Relaxed structures: Ba3RuO5

In Ba3RuO5, a fraction x of the Ba atoms was replaced by Sr. Every composition used one cell of 9 atoms with 3 of these sites, and the atoms and the lattice relaxed.

Ba3RuO5 (Immm), spin-polarized, relaxed in PBEsol (VASP):
{"group": "Immm", "cell": {"a": 3.824, "b": 6.083, "c": 12.417}, "sites": [["Ba", "2a", 0, 0, 0], ["Ba", "4j", 0, 0.5, 0.2138], ["O", "2d", 0, 0.5, 0], ["O", "8l", 0, 0.237, 0.3817], ["Ru", "2c", 0, 0, 0.5]]}
